Relaxed point defects in K3AlIn2Te6 (I4/mcm)

Each is one defect in a periodic cell, named by the atoms that it adds and removes. Nearby atoms may have rearranged, and its site needn't be the most stable one. Unless it was free, the lattice is the bulk crystal's, which may come from another functional.

One Te vacancy (Al4In8K12Te23, charge +2), loosely relaxed in r2SCAN+rVV10:
47
Lattice="-8.5889 -8.5889 0 8.5889 -8.5889 0 4.2945 -4.2945 10.8117" pbc="T T T"
Te -1.465 -5.756 0.009
Te -2.731 -10.113 0.08
Te 5.881 -10.056 0.054
K 0.078 -17.154 1.831
K -4.301 -12.855 1.829
In 0.085 -12.863 1.751
K 4.385 -12.81 1.845
K 0.091 -8.5 1.843
In 4.317 -8.504 1.767
In -4.248 -8.487 1.886
In 0.082 -4.289 1.856
Te -1.516 -11.461 3.645
Te 1.478 -14.378 3.736
Te 7.178 -11.387 3.681
Te -5.702 -10.006 3.732
Te 2.947 -9.958 3.74
Te -2.761 -7.08 3.764
Te 5.864 -7.062 3.796
Te 1.519 -5.746 3.769
Al -0.802 -13.69 4.738
K 4.338 -12.854 5.378
Al 8.611 -12.853 5.405
K -4.366 -12.787 5.428
K 8.648 -8.707 5.421
Al -4.244 -8.556 5.428
K 0.012 -8.634 5.38
Al 4.362 -8.553 5.479
Te 2.834 -15.649 7.045
Te 2.795 -7.124 7.048
Te -1.615 -14.488 7.087
Te 7.149 -14.319 7.078
Te 10.075 -11.396 7.08
Te -2.777 -10.018 7.132
Te 5.732 -10.085 7.151
K 0.095 -17.262 8.956
In 4.298 -17.108 8.967
K 4.327 -12.904 9.015
In 8.639 -12.885 8.974
K 0.003 -8.47 9.015
In 4.29 -8.52 8.974
K 4.189 -4.214 8.96
In -0.59 -13.51 9.438
Te 5.874 -6.985 10.741
Te 2.811 -18.668 10.8
Te 5.866 -15.598 10.802
Te -1.489 -11.288 10.774
Te 7.103 -11.3 10.756

One Te vacancy (Al4In8K12Te23, charge -2), relaxed in r2SCAN+rVV10:
47
Lattice="-8.5889 -8.5889 0 8.5889 -8.5889 0 4.2945 -4.2945 10.8117" pbc="T T T"
Te -2.761 -10.094 0.049
Te -1.529 -5.819 0.006
Te 1.528 -2.77 0.002
Te 5.736 -10.183 0.053
In 0.585 -12.667 1.558
K -0.028 -17.011 1.833
K -4.121 -12.942 1.826
In -4.328 -8.561 1.845
In 4.247 -8.584 1.846
In 0.045 -4.332 1.826
K 4.206 -12.966 1.901
K -0.025 -8.685 1.877
Te -1.402 -11.477 3.632
Te 7.096 -11.461 3.671
Te -5.752 -10.083 3.716
Te 2.812 -10.097 3.746
Te -2.841 -7.15 3.75
Te 1.483 -14.473 3.838
Te 5.73 -7.167 3.76
Te 1.472 -5.806 3.76
Al -0.009 -12.926 5.307
K 4.235 -12.95 5.413
K -4.194 -12.791 5.4
K -0.125 -8.719 5.406
Al 4.267 -8.627 5.425
K 8.561 -8.621 5.408
Al -0.041 -4.332 5.385
Al 4.254 -17.194 5.505
Te 2.714 -15.704 6.986
Te 10.015 -11.452 7.036
Te 2.793 -7.112 7.05
Te 7.084 -14.37 7.075
Te -1.489 -14.342 7.096
Te 1.443 -11.428 7.059
Te 5.733 -10.066 7.145
Te -2.882 -10.009 7.167
K 4.218 -12.981 8.917
K -0.103 -8.601 8.941
K 0.169 -17.206 8.978
In 0.025 -12.904 8.964
In 8.605 -12.921 8.964
K -4.352 -12.718 8.98
In 4.256 -8.543 8.992
In 4.545 -16.605 9.244
Te 2.848 -18.629 10.808
Te 6.997 -11.44 10.758
Te -1.513 -11.342 10.757

One Te vacancy (Al4In8K12Te23, charge -1, atomic moments summing to 0.6 μB), relaxed in r2SCAN+rVV10:
47
Lattice="-8.5889 -8.5889 0 8.5889 -8.5889 0 4.2945 -4.2945 10.8117" pbc="T T T"
Te -1.583 -14.476 0.001
Te -1.514 -5.817 0.008
Te 5.734 -10.19 0.055
Te -2.757 -10.089 0.053
In 0.291 -12.745 1.536
K -0.015 -17.101 1.836
K -4.208 -12.922 1.835
In 4.259 -8.569 1.838
In 0.048 -4.315 1.827
K 4.251 -12.943 1.895
K -0.02 -8.61 1.886
In -4.315 -8.548 1.853
Te -1.423 -11.434 3.618
Te 1.454 -14.383 3.732
Te 7.115 -11.443 3.685
Te -5.736 -10.053 3.746
Te 2.819 -10.081 3.735
Te 5.74 -7.151 3.75
Te -2.828 -7.132 3.762
Te 1.48 -5.779 3.767
Al -0.001 -12.886 5.312
K 0.011 -17.169 5.407
K 4.246 -12.936 5.41
Al 8.561 -12.9 5.4
K -4.211 -12.807 5.404
K -0.075 -8.667 5.405
Al 4.283 -8.618 5.414
Al 4.294 -17.18 5.496
Te 1.458 -11.416 7.04
Te 2.813 -7.108 7.046
Te 2.794 -15.737 7.084
Te 7.102 -14.361 7.087
Te -1.459 -14.329 7.064
Te 10.034 -11.44 7.054
Te 5.747 -10.055 7.132
Te -2.836 -10.014 7.182
K 4.241 -12.937 8.92
K -0.022 -8.604 8.929
K 0.082 -17.193 8.977
In 0.041 -12.895 8.954
In 8.618 -12.908 8.976
K -4.335 -12.809 8.973
In 4.269 -8.547 8.987
In 4.444 -16.899 9.273
Te 6.988 -11.441 10.759
Te -1.508 -11.345 10.753
Te 5.833 -7.055 10.807

One Al vacancy (Al3In8K12Te24, charge -3), relaxed in r2SCAN+rVV10:
47
Lattice="-8.5889 -8.5889 0 8.5889 -8.5889 0 4.2945 -4.2945 10.8117" pbc="T T T"
Te -1.52 -14.401 0.046
Te 1.524 -11.366 0.029
Te 5.828 -10.126 0.042
Te -1.499 -5.796 0.046
Te 1.51 -2.79 0.038
K 0.09 -17.141 1.827
K 4.259 -12.973 1.823
K -4.272 -12.825 1.806
In -4.331 -8.554 1.754
K -0.06 -8.606 1.812
In 4.265 -8.568 1.816
In 0.034 -4.318 1.872
In 0.02 -12.894 2.06
Te -1.633 -11.247 3.452
Te 1.628 -14.51 3.554
Te 7.105 -11.419 3.739
Te -5.746 -10.059 3.735
Te 2.83 -10.056 3.706
Te -2.824 -7.138 3.734
Te 5.759 -7.132 3.702
Te 1.486 -5.792 3.823
K -0.011 -16.979 5.4
K -4.043 -12.865 5.401
K 4.092 -12.875 5.405
Al 8.574 -12.88 5.403
K -0.024 -8.839 5.398
Al -4.28 -8.604 5.41
Al 4.299 -8.597 5.394
Te 2.812 -7.1 7.018
Te 2.832 -15.723 7.059
Te 7.115 -14.346 7.076
Te 10.049 -11.416 7.064
Te 5.76 -10.041 7.103
Te -2.842 -10.039 7.155
Te -1.663 -14.552 7.319
Te 1.657 -11.222 7.298
In 0.004 -12.883 8.708
K 0.025 -17.139 8.974
K -4.293 -12.883 8.978
K 4.252 -12.903 8.974
In 8.622 -12.914 8.972
K 0.005 -8.595 8.975
In 4.26 -8.549 8.977
In 4.26 -17.149 9.053
Te 1.47 -14.349 10.721
Te -1.508 -11.383 10.657
Te 7.058 -11.36 10.739

One Al vacancy (Al3In8K12Te24, charge -2, atomic moments summing to 0.6 μB), relaxed in r2SCAN+rVV10:
47
Lattice="-8.5889 -8.5889 0 8.5889 -8.5889 0 4.2945 -4.2945 10.8117" pbc="T T T"
Te -1.526 -14.404 0.009
Te 5.826 -10.121 0.04
Te -1.504 -5.8 0.021
Te 1.508 -2.782 0.013
K 0.032 -17.195 1.836
K 4.322 -12.909 1.826
In -4.302 -8.584 1.802
K -0.026 -8.573 1.815
In 4.264 -8.567 1.813
K 4.274 -4.278 1.811
In -0.004 -12.862 1.925
In 0.036 -4.319 1.852
Te 1.592 -14.442 3.518
Te -1.618 -11.278 3.451
Te 7.115 -11.423 3.724
Te 2.831 -10.063 3.706
Te 5.762 -7.131 3.7
Te -5.749 -10.049 3.754
Te -2.824 -7.145 3.751
Te 1.484 -5.795 3.804
K -0.027 -17.01 5.414
K -4.088 -12.878 5.399
K 4.151 -12.863 5.414
K -0.007 -8.809 5.401
Al -4.279 -8.603 5.432
Al 4.303 -8.6 5.388
Al -0.008 -4.294 5.396
Te 2.816 -7.11 7.014
Te 2.823 -15.706 7.054
Te 7.119 -14.352 7.067
Te 10.048 -11.416 7.062
Te -2.826 -10.056 7.14
Te 5.764 -10.047 7.094
Te -1.653 -14.499 7.338
Te 1.616 -11.271 7.304
In 0.003 -12.89 8.796
K 0.016 -17.151 8.976
In 4.266 -17.157 9.014
K 4.265 -12.903 8.977
In 8.619 -12.914 8.965
K -0.003 -8.592 8.978
In 4.267 -8.558 8.965
K 4.281 -4.28 8.984
Te 7.064 -11.355 10.737
Te 5.822 -15.652 10.8
Te 1.49 -14.371 10.789
Te -1.518 -11.362 10.787

One In vacancy (Al4In7K12Te24, charge -3), relaxed in r2SCAN+rVV10:
47
Lattice="-8.5889 -8.5889 0 8.5889 -8.5889 0 4.2945 -4.2945 10.8117" pbc="T T T"
Te -2.78 -10.098 0.047
Te -1.532 -5.826 0.001
Te 5.827 -10.126 0.077
K 0.01 -16.875 1.837
K -4.016 -12.917 1.837
K 3.99 -12.891 1.837
K 0.034 -8.861 1.84
In -4.334 -8.558 1.834
In 4.267 -8.562 1.84
In 0.038 -4.323 1.801
Te 7.113 -11.414 3.625
Te -1.501 -11.381 3.731
Te -2.845 -7.135 3.744
Te 1.492 -5.784 3.712
Te 1.515 -14.401 3.81
Te -5.751 -10.044 3.75
Te 2.843 -10.044 3.774
Te 5.758 -7.14 3.769
Al -0.01 -12.881 5.2
Al -0.01 -4.287 5.333
K 0.07 -17.122 5.411
K 4.235 -12.957 5.41
K -4.208 -12.781 5.405
K -0.101 -8.675 5.403
Al 4.306 -8.595 5.429
Al 4.307 -17.191 5.502
Te 7.141 -14.315 7.014
Te 1.454 -11.425 7.046
Te 10.021 -11.442 7.015
Te -1.46 -14.34 7.058
Te 5.764 -10.046 7.136
Te 2.812 -7.106 7.053
Te 2.866 -15.756 7.188
Te -2.848 -10.029 7.226
In 0.037 -12.914 8.935
K 0.069 -17.185 8.965
K 4.297 -12.944 8.964
In 8.618 -12.918 8.985
K -0.039 -8.555 8.962
In 4.259 -8.56 8.992
K 4.255 -4.257 8.964
In 4.29 -17.178 9.265
Te 2.632 -18.848 10.683
Te 5.962 -15.504 10.66
Te -1.516 -11.365 10.731
Te 7.059 -11.355 10.774
Te 5.825 -7.055 10.797

One In vacancy (Al4In7K12Te24, charge -2, atomic moments summing to 0.6 μB), relaxed in r2SCAN+rVV10:
47
Lattice="-8.5889 -8.5889 0 8.5889 -8.5889 0 4.2945 -4.2945 10.8117" pbc="T T T"
Te -1.532 -5.825 0.004
Te -2.759 -10.122 0.053
Te 5.826 -10.118 0.071
K -0.015 -16.909 1.83
K -4.065 -12.922 1.827
K 4.027 -12.865 1.827
K 0.045 -8.829 1.826
In -4.335 -8.559 1.796
In 4.269 -8.559 1.837
In 0.035 -4.321 1.799
Te 7.113 -11.411 3.622
Te -5.753 -10.046 3.705
Te -2.837 -7.14 3.695
Te 1.489 -5.785 3.708
Te -1.413 -11.486 3.789
Te 2.846 -10.05 3.769
Te 5.758 -7.134 3.769
Te 1.442 -14.325 3.865
Al -0.008 -4.285 5.332
K 0.012 -17.18 5.409
Al -0.002 -12.889 5.444
K 4.295 -12.898 5.404
K -4.266 -12.846 5.404
Al -4.282 -8.6 5.417
K -0.039 -8.619 5.39
Al 4.305 -8.595 5.429
Te 7.144 -14.321 7.007
Te 10.027 -11.441 7.014
Te 2.868 -15.752 7.075
Te 1.472 -11.411 7.144
Te -2.842 -10.036 7.098
Te 5.761 -10.044 7.14
Te 2.815 -7.105 7.054
Te -1.478 -14.353 7.154
K 0.064 -17.203 8.965
In 0.029 -12.906 9.014
K 4.311 -12.946 8.959
In 8.613 -12.918 8.977
In 4.258 -8.558 8.998
K -0.036 -8.541 8.955
K 4.24 -4.255 8.961
In 4.292 -17.179 9.212
Te 5.939 -15.531 10.639
Te 2.656 -18.816 10.666
Te -1.545 -11.334 10.749
Te 7.059 -11.356 10.772
Te 5.824 -7.055 10.8

One interstitial Te atom (Al4In8K12Te25, charge -2), relaxed in r2SCAN+rVV10:
49
Lattice="-8.5889 -8.5889 0 8.5889 -8.5889 0 4.2945 -4.2945 10.8117" pbc="T T T"
Te -1.604 -14.5 0.016
Te 1.477 -11.457 0.014
Te -1.916 -7.572 -0.001
Te 5.794 -10.066 0.112
Te 1.743 -2.54 0.116
In -0.046 -13.007 1.817
In -4.188 -8.526 1.795
In 4.228 -8.494 1.814
K 0.038 -17.161 1.857
K 4.165 -12.987 1.912
K 4.214 -4.367 1.889
In 0.223 -4.128 1.889
K 0.265 -8.774 2.042
Te -1.528 -11.464 3.629
Te 7.136 -11.38 3.749
Te -5.777 -10.071 3.744
Te 5.758 -7.106 3.717
Te 1.425 -14.4 3.776
Te 2.897 -10.088 3.755
Te 1.461 -5.802 3.809
Te -2.796 -7.067 3.926
Al 4.267 -17.193 5.404
Al -0.108 -12.919 5.372
K 4.261 -12.884 5.418
K -4.311 -12.819 5.392
Al 8.587 -12.848 5.413
K -0.051 -8.691 5.426
Al 4.303 -8.566 5.411
K 8.555 -8.638 5.405
Te 2.751 -7.024 6.903
Te -1.557 -14.386 7.035
Te 7.142 -14.406 7.004
Te 1.36 -11.501 7.011
Te 2.751 -15.743 7.061
Te 10.045 -11.405 7.092
Te -2.895 -10.094 7.136
Te 5.696 -10.083 7.109
K 4.534 -13.17 8.801
K 8.472 -8.735 8.905
K -0.183 -8.566 8.895
In 4.531 -8.163 8.869
In 4.162 -17.224 8.987
In -0.006 -12.984 9.031
In 8.545 -12.908 8.997
K 4.233 -4.312 8.966
Te 1.388 -14.875 10.69
Te -1.65 -11.358 10.674
Te 2.602 -9.146 10.734
Te 6.916 -11.318 10.794

One interstitial Te atom (Al4In8K12Te25, charge -1, atomic moments summing to 0.6 μB), relaxed in r2SCAN+rVV10:
49
Lattice="-8.5889 -8.5889 0 8.5889 -8.5889 0 4.2945 -4.2945 10.8117" pbc="T T T"
Te -1.602 -14.5 0.009
Te 1.479 -11.473 0.006
Te -1.888 -7.544 0.008
Te 5.784 -10.036 0.072
Te 1.719 -2.564 0.05
In -0.053 -13.007 1.822
In -4.219 -8.555 1.786
In 4.23 -8.502 1.823
K 0.014 -17.162 1.853
K 4.143 -12.956 1.908
K 4.212 -4.405 1.894
In 0.219 -4.069 1.908
K 0.275 -8.819 2.025
Te -1.532 -11.476 3.644
Te -5.782 -10.064 3.721
Te 5.757 -7.107 3.721
Te 1.426 -14.404 3.768
Te 7.123 -11.362 3.763
Te 2.901 -10.09 3.764
Te 1.452 -5.78 3.769
Te -2.846 -7.135 3.865
Al 4.24 -17.21 5.422
Al -0.1 -12.927 5.374
K 4.263 -12.911 5.404
K -4.308 -12.83 5.391
Al 8.589 -12.844 5.402
K -0.056 -8.682 5.418
Al 4.308 -8.566 5.41
K 8.547 -8.619 5.407
Te 2.765 -7.034 6.925
Te 7.174 -14.385 7.03
Te 1.379 -11.498 7
Te 2.745 -15.742 7.071
Te -1.542 -14.384 7.058
Te 10.045 -11.397 7.08
Te -2.901 -10.094 7.137
Te 5.704 -10.064 7.135
K 4.523 -13.174 8.79
K 8.499 -8.702 8.909
K -0.176 -8.601 8.898
In 4.501 -8.197 8.863
In 4.163 -17.227 8.991
In 0.026 -12.971 9.017
In 8.572 -12.871 8.983
K 4.247 -4.291 8.96
Te -1.616 -11.396 10.733
Te 1.364 -14.823 10.795
Te 6.935 -11.346 10.761
Te 2.61 -9.122 10.769

One interstitial K atom (Al4In8K13Te24, charge +1), loosely relaxed in r2SCAN+rVV10:
49
Lattice="-8.5889 -8.5889 0 8.5889 -8.5889 0 4.2945 -4.2945 10.8117" pbc="T T T"
Te -1.695 -14.512 0.002
Te 2.674 -7.124 0.007
Te -2.781 -10.011 0.128
In -0.026 -13.061 1.736
In -0.013 -4.118 1.687
K 4.233 -12.893 1.806
K 0.89 -9.545 1.813
K 8.542 -8.574 1.804
In 4.374 -8.529 1.844
K -1.068 -7.514 1.807
K 4.233 -4.289 1.797
In -4.546 -8.57 1.867
Te -1.442 -11.397 3.568
Te 7.047 -11.411 3.636
Te 1.336 -5.763 3.61
Te -5.937 -10.153 3.703
Te 5.83 -7.014 3.685
Te 1.424 -14.361 3.753
Te 3.13 -10.084 3.889
Te -3.254 -7.093 3.936
K -4.319 -12.854 5.309
Al 8.496 -12.875 5.333
Al -0.049 -12.853 5.366
K -0.086 -8.586 5.364
K 8.507 -8.602 5.373
Al 4.459 -8.461 5.437
Al 4.01 -17.313 5.479
K 4.237 -12.858 5.495
Te 2.814 -6.997 6.891
Te 7.057 -14.341 7.036
Te 9.962 -11.436 7.029
Te -2.96 -10.139 7.023
Te 2.621 -15.75 7.103
Te -1.506 -14.297 7.061
Te 1.399 -11.39 7.054
Te 5.818 -9.984 7.146
K -0.065 -8.55 8.795
In 4.402 -8.269 8.815
In 4.031 -17.378 8.876
K 4.221 -12.881 8.94
K 4.201 -4.279 8.907
In -0.01 -12.881 8.981
In 8.532 -12.903 8.957
K 8.539 -8.576 8.98
Te 5.8 -16.016 10.524
Te 2.684 -9.679 10.474
Te -1.586 -11.334 10.731
Te 10.058 -14.401 10.808
Te 5.887 -6.907 10.759

One interstitial Al atom (Al5In8K12Te24, charge +3), relaxed in r2SCAN+rVV10:
49
Lattice="-8.5889 -8.5889 0 8.5889 -8.5889 0 4.2945 -4.2945 10.8117" pbc="T T T"
Te 5.863 -10.089 0.043
Te -1.439 -14.355 0.083
Te 1.581 -11.353 0.057
In 4.312 -8.544 1.812
K -0.011 -17.096 1.891
K -4.206 -12.932 1.889
In 0.117 -12.884 1.922
K 4.337 -12.8 1.898
K 0.168 -8.598 1.913
In -4.247 -8.517 2.016
In 0.157 -4.369 2.049
Te 7.177 -11.426 3.687
Te -5.695 -10.071 3.745
Te 2.902 -10.057 3.718
Te 5.832 -7.106 3.708
Te -1.367 -11.412 3.798
Te -2.721 -7.101 3.795
Te 1.564 -14.336 3.854
Te 1.595 -5.837 3.851
Al 4.371 -8.588 5.336
K 0.087 -17.212 5.372
K 4.35 -12.865 5.425
K -4.21 -12.796 5.405
K 0.042 -8.663 5.446
Al 0.038 -4.297 5.43
Al 0.065 -12.885 5.499
Al -4.217 -8.597 5.486
Te -1.539 -14.489 6.902
Te 2.847 -7.072 6.943
Te 10.092 -11.416 7.042
Te 2.869 -15.7 7.083
Te 7.174 -14.342 7.067
Te 5.837 -10.056 7.055
Te 1.563 -11.408 7.177
Te -2.762 -10.046 7.186
In 4.275 -8.583 8.766
K 4.567 -12.951 8.907
K 8.736 -8.821 8.891
K 0.014 -8.336 8.926
K 4.083 -4.191 8.916
In 4.33 -17.125 9.032
In 8.646 -12.883 8.988
In -0.996 -14.022 9.51
Al 1.179 -11.794 9.693
Te -1.309 -11.381 10.645
Te 1.579 -14.246 10.767
Te 7.102 -11.309 10.768
Te 2.845 -10.04 10.766
Te 5.635 -7.056 10.759

One interstitial Al atom (Al5In8K12Te24, charge +2, atomic moments summing to 0.6 μB), relaxed in r2SCAN+rVV10:
49
Lattice="-8.5889 -8.5889 0 8.5889 -8.5889 0 4.2945 -4.2945 10.8117" pbc="T T T"
Te 1.584 -11.343 0.029
Te -1.437 -14.37 0.059
Te 5.882 -10.104 0.055
Te 1.494 -2.834 0.075
In 4.317 -8.553 1.819
K -0.005 -17.16 1.887
In 0.12 -12.884 1.881
K 4.359 -12.787 1.902
K 0.163 -8.561 1.908
K 4.355 -4.358 1.888
In -4.243 -8.492 1.96
In 0.067 -4.401 2.075
Te -1.372 -11.399 3.731
Te -5.68 -10.05 3.726
Te 2.9 -10.047 3.733
Te 5.828 -7.127 3.711
Te 1.569 -14.355 3.792
Te 7.145 -11.411 3.796
Te -2.728 -7.096 3.788
Te 1.579 -5.833 3.923
K 0.09 -17.22 5.379
Al 0.073 -12.877 5.417
K 4.353 -12.863 5.431
K -4.221 -12.8 5.398
K 0.044 -8.645 5.446
Al 4.373 -8.591 5.381
Al 8.625 -12.885 5.463
Al -4.216 -8.59 5.467
Te -1.511 -14.462 6.808
Te 2.876 -7.086 7.01
Te 2.87 -15.695 7.07
Te 7.169 -14.352 7.104
Te 1.551 -11.405 7.091
Te 10.101 -11.414 7.083
Te 5.832 -10.043 7.104
Te -2.764 -10.048 7.169
K 4.544 -12.917 8.919
K 8.72 -8.78 8.913
In 4.319 -8.553 8.885
K 0.04 -8.354 8.933
K 4.116 -4.239 8.93
In 4.33 -17.127 9.013
In 8.656 -12.897 9.005
In -1.07 -14.003 9.464
Al 1.138 -11.794 9.606
Te -1.32 -11.325 10.632
Te 1.577 -14.208 10.719
Te 7.11 -11.324 10.768
Te 2.79 -10.1 10.761

One interstitial In atom (Al4In9K12Te24, charge +3), loosely relaxed in r2SCAN+rVV10:
49
Lattice="-8.5889 -8.5889 0 8.5889 -8.5889 0 4.2945 -4.2945 10.8117" pbc="T T T"
Te 1.584 -11.368 0.05
Te -2.741 -10.08 0.039
Te -1.389 -5.672 0.023
Te -1.455 -14.378 0.056
Te 5.86 -10.096 0.054
In 4.311 -8.541 1.811
K -0.04 -17.105 1.904
In 0.106 -12.91 1.887
K 4.345 -12.808 1.889
K 0.171 -8.598 1.908
K 4.37 -4.374 1.898
In -4.276 -8.549 2.019
In 0.21 -4.333 2.091
Te -1.387 -11.424 3.742
Te 7.191 -11.419 3.714
Te 2.911 -10.061 3.727
Te 5.819 -7.113 3.712
Te 1.563 -14.359 3.81
Te -5.711 -10.081 3.781
Te -2.732 -7.112 3.772
Te 1.618 -5.829 3.886
K 0.082 -17.194 5.388
Al 0.071 -12.884 5.425
K 4.399 -12.9 5.402
K -4.186 -12.798 5.423
K -0.005 -8.628 5.416
Al 4.376 -8.589 5.355
Al -4.217 -8.593 5.486
Al 0.054 -4.283 5.454
Te -1.487 -14.445 6.928
Te 1.638 -11.328 6.932
Te 2.846 -7.07 6.953
Te 2.878 -15.68 7.084
Te 7.188 -14.336 7.078
Te 10.1 -11.402 7.071
Te 5.842 -10.05 7.08
Te -2.754 -10.045 7.184
In 4.28 -8.569 8.787
K 4.585 -12.97 8.915
K 8.729 -8.807 8.904
K 0.007 -8.331 8.928
K 4.091 -4.207 8.92
In 4.324 -17.133 9.022
In 8.657 -12.877 9.003
In -0.999 -14.041 9.563
In 1.21 -11.8 9.573
Te -1.409 -11.412 10.703
Te 7.095 -11.309 10.771
Te 5.608 -7.021 10.773

One interstitial In atom (Al4In9K12Te24, charge +1), relaxed in r2SCAN+rVV10:
49
Lattice="-8.5889 -8.5889 0 8.5889 -8.5889 0 4.2945 -4.2945 10.8117" pbc="T T T"
Te 2.746 -7.103 0.049
Te 1.576 -2.649 0.007
Te 5.784 -10.113 0.051
Te -2.78 -9.997 0.116
In 0.001 -13.068 1.681
K 4.175 -12.813 1.82
K 1.048 -9.646 1.759
In -4.572 -8.557 1.784
K 8.537 -8.544 1.826
K 4.275 -4.296 1.82
In -0.007 -4.097 1.817
In 4.405 -8.519 1.912
In -1.064 -7.54 1.954
Te -1.419 -11.431 3.532
Te 1.442 -14.354 3.725
Te 7.055 -11.368 3.732
Te -5.895 -10.132 3.672
Te 1.357 -5.713 3.695
Te -3.263 -6.965 3.784
Te 5.848 -7.012 3.765
Te 3.16 -10.058 3.977
K -0.058 -8.586 5.25
Al -0.047 -12.869 5.341
K 4.244 -4.28 5.339
Al 4.093 -17.288 5.396
Al 8.518 -12.843 5.414
K 8.548 -8.609 5.404
Al 4.499 -8.469 5.537
K 4.282 -12.84 5.573
Te -2.907 -10.138 6.929
Te 2.703 -15.735 7.026
Te -1.5 -14.322 7.044
Te 1.415 -11.412 7.035
Te 2.826 -7.057 7.016
Te 7.092 -14.34 7.09
Te 10.006 -11.414 7.086
Te 5.837 -10.004 7.262
In 4.054 -17.424 8.795
K 0.011 -8.603 8.776
In -0.002 -12.899 8.946
K 4.243 -4.317 8.916
K -0.018 -17.119 8.997
In 8.572 -12.894 9.008
In 4.357 -8.379 8.959
K 4.23 -12.839 9.113
Te 5.825 -16.07 10.428
Te -1.606 -11.337 10.664
Te 2.631 -9.776 10.728
Te 2.621 -18.812 10.767

One interstitial In atom (Al4In9K12Te24, charge +2, atomic moments summing to 0.6 μB), relaxed in r2SCAN+rVV10:
49
Lattice="-8.5889 -8.5889 0 8.5889 -8.5889 0 4.2945 -4.2945 10.8117" pbc="T T T"
Te -1.459 -14.391 0.028
Te 1.577 -11.355 0.022
Te -2.749 -10.065 0.003
Te 5.881 -10.104 0.062
Te -1.411 -5.741 0.073
Te 1.484 -2.806 0.054
In 0.096 -12.91 1.847
In 4.325 -8.539 1.821
K 4.355 -12.794 1.897
K 0.164 -8.57 1.901
K 8.566 -8.567 1.901
K 4.345 -4.375 1.895
In -4.275 -8.539 1.962
In 0.134 -4.351 2.118
Te 1.566 -14.376 3.745
Te -1.409 -11.414 3.68
Te 2.909 -10.045 3.732
Te 5.823 -7.122 3.736
Te 7.171 -11.396 3.813
Te -5.697 -10.067 3.767
Te -2.746 -7.113 3.76
Te 1.599 -5.826 3.948
Al 0.075 -12.876 5.342
K 0.094 -17.199 5.399
K 4.4 -12.909 5.392
K -4.206 -12.807 5.42
K -0.011 -8.608 5.412
Al 4.372 -8.593 5.398
Al 8.645 -12.869 5.488
Al -4.216 -8.592 5.468
Te -1.47 -14.421 6.843
Te 1.636 -11.321 6.808
Te 2.868 -7.096 7.028
Te 2.876 -15.682 7.071
Te 7.182 -14.342 7.114
Te 10.116 -11.4 7.107
Te 5.83 -10.038 7.128
Te -2.755 -10.05 7.167
K 4.552 -12.936 8.923
K 8.712 -8.765 8.921
In 4.309 -8.559 8.908
K 0.026 -8.36 8.943
K 4.131 -4.252 8.94
In 4.323 -17.138 9.003
In 8.669 -12.886 9.018
In -1.042 -13.994 9.51
In 1.184 -11.773 9.477
Te -1.442 -11.369 10.715
Te 7.107 -11.32 10.771

Te in place of one K atom (Al4In8K11Te25, charge +1), relaxed in r2SCAN+rVV10:
48
Lattice="-8.5889 -8.5889 0 8.5889 -8.5889 0 4.2945 -4.2945 10.8117" pbc="T T T"
Te -1.5 -14.471 0.032
Te -2.652 -10.104 0.038
Te 1.471 -2.69 0.073
In 0.084 -12.882 1.744
K 4.29 -12.91 1.708
In -4.321 -8.603 1.757
K 0.034 -8.583 1.821
In 4.259 -8.533 1.787
In -0.028 -4.366 1.785
K 4.298 -4.335 2.028
K 8.586 -8.597 2.332
Te 1.579 -14.334 3.627
Te 7.007 -11.474 3.579
Te -1.403 -11.432 3.645
Te -5.72 -10.143 3.638
Te 2.832 -10.025 3.699
Te -2.823 -7.174 3.664
Te 5.734 -7.06 3.667
Te 1.425 -5.78 3.748
Al 0.145 -12.862 5.258
K 4.311 -12.871 5.303
Al 8.426 -12.904 5.27
Al -4.236 -8.73 5.273
Al 4.263 -8.485 5.305
K -4.258 -12.871 5.441
K -0.029 -8.613 5.375
Te 8.589 -8.597 6.528
Te 2.749 -15.839 6.85
Te -1.297 -14.418 6.925
Te 9.898 -11.356 6.903
Te 7.062 -14.342 7.045
Te 1.53 -11.419 7.015
Te 5.832 -9.898 6.993
Te 2.817 -7.06 7.025
Te -2.839 -10.103 7.093
In 4.182 -17.244 8.928
In 0.16 -12.952 8.936
K 4.294 -12.889 8.914
In 8.517 -12.858 8.947
K 0.019 -8.577 8.907
In 4.328 -8.442 8.967
K 4.263 -4.297 9.107
K -0.02 -17.124 9.67
Te 5.789 -15.669 10.637
Te -1.485 -11.426 10.642
Te 2.815 -10.113 10.668
Te 10.069 -14.355 10.777
Te 6.976 -11.359 10.756

Te in place of one K atom (Al4In8K11Te25, charge +3), loosely relaxed in r2SCAN+rVV10:
48
Lattice="-8.5889 -8.5889 0 8.5889 -8.5889 0 4.2945 -4.2945 10.8117" pbc="T T T"
Te -1.466 -5.691 0.04
Te 2.753 -7.05 0.078
Te -2.797 -10.112 0.179
K 0.003 -17.136 1.706
K 4.237 -12.862 1.741
In -0.085 -12.98 1.792
In 4.357 -8.638 1.815
In -4.398 -8.414 1.772
In 0.171 -4.236 1.817
K -0.004 -8.586 1.88
K 4.316 -4.363 1.859
Te -1.478 -11.459 3.703
Te 2.865 -10.091 3.721
Te -2.86 -7.083 3.718
Te 1.379 -14.499 3.779
Te 7.28 -11.244 3.785
Te -5.883 -9.948 3.782
Te 5.933 -7.27 3.78
Te 1.49 -5.767 3.785
K -4.219 -12.911 5.393
Al -0.002 -12.88 5.404
K 4.309 -12.847 5.399
Te 8.768 -8.766 5.388
Al -4.234 -8.586 5.394
K -0.011 -8.628 5.395
Al 4.306 -8.621 5.396
Al -0.026 -4.352 5.4
Te 2.624 -15.847 6.944
Te -1.342 -14.52 7.025
Te 9.951 -11.296 6.985
Te 2.842 -7.102 7.001
Te 7.071 -14.322 7.085
Te 1.487 -11.46 7.07
Te -2.847 -10.058 7.095
Te 5.88 -9.953 7.097
K 0.023 -8.565 8.913
K 4.308 -4.321 8.931
In 4.167 -17.277 8.977
In 0.094 -12.995 8.984
K 4.269 -12.807 9.047
In 8.475 -12.826 9.011
In 4.325 -8.445 9
K 8.545 -8.588 9.078
Te -1.536 -11.329 10.611
Te 10.118 -14.377 10.71
Te 2.676 -18.787 10.798
Te 5.694 -15.713 10.763
Te 5.908 -6.972 10.804
